Y4PbGe7 (Cm)

Y4PbGe7 was modelled from YGe2 (Cmcm; itself a constructed crystal) by replacing 12.5% of the Ge by Pb in an ordered pattern.

How was it computed?
The DFT code relaxed the cell in r2SCAN, with the DFT code's soft PAW datasets, plane waves to 500 eV, Gaussian smearing of 0.1 eV. A copy was also relaxed with PBEsol.

Computing times, on virtual CPUs of a shared AMD EPYC server
Method | k-points | One run
r2SCAN | 6×6×4 | 3.2 min on 1 CPU
PBEsol | 6×6×4 | 1.8 min on 1 CPU
One run is the wall time to compute the 12-atom cell from scratch, at fixed geometry with those k-points, plus any analysis of its bands, orbitals and charges, which differs between methods.

The density of states is a broadened average over interpolated bands, and can be 20% or more from the value at the Fermi level itself.

Where are the atoms?
data_Y4PbGe7
_symmetry_space_group_name_H-M 'Cm'
_symmetry_Int_Tables_number 8
_cell_length_a 8.073
_cell_length_b 7.968
_cell_length_c 8.644
_cell_angle_alpha 90
_cell_angle_beta 103.49
_cell_angle_gamma 90
loop_
_atom_site_label
_atom_site_fract_x
_atom_site_fract_y
_atom_site_fract_z
Pb1 0.3477 0 0.8951
Ge1 0.8535 0 0.9126
Ge2 0.4021 0.2592 0.1071
Ge3 0.9954 0 0.4856
Ge4 0.4995 0 0.4883
Ge5 0.2517 0.2537 0.5092
Y1 0.1814 0 0.2177
Y2 0.6768 0 0.2148
Y3 0.069 0.2508 0.7767

What does the calculation predict?
Property | Method and value
Formation energy (eV/atom) | r2SCAN gives −0.583, PBEsol gives −0.604
Volume per atom (Å³) | r2SCAN gives 22.53, PBEsol gives 21.52
Bulk modulus (GPa) | PBEsol gives 74
Density of states within 0.4 eV of E_F (states/eV per atom) | r2SCAN gives 0.40, PBEsol gives 0.45

It has no band gap in r2SCAN, and the states at the Fermi level are mainly Ge p and Y d. With 7×7×5 k-points in place of 6×6×4, r2SCAN gives a density of states within 0.4 eV of E_F of 0.46 states/eV per atom.

What is known of its stability?
At 0 K, r2SCAN finds no imaginary vibration at the zone centre. Its r2SCAN energy of mixing from YGe2 and YPb2 in the Cmcm structure is +74 meV/atom.